Relaxed crystal structures

ScS (P-6m2), relaxed in r2SCAN:
{"group": "P-6m2", "cell": {"a": 3.619, "c": 9.441}, "sites": [["Sc", "1a", 0, 0, 0], ["Sc", "2i", "2/3", "1/3", 0.3289], ["S", "2h", "1/3", "2/3", 0.1699], ["S", "1b", 0, 0, 0.5]]}

AcTe (Pm-3m), relaxed in r2SCAN:
{"group": "Pm-3m", "cell": {"a": 4.087}, "sites": [["Ac", "1a", 0, 0, 0], ["Te", "1b", 0.5, 0.5, 0.5]]}

YTe (Fm-3m), relaxed in LDA:
{"group": "Fm-3m", "cell": {"a": 6.028}, "sites": [["Y", "4a", 0, 0, 0], ["Te", "4b", 0.5, 0.5, 0.5]]}
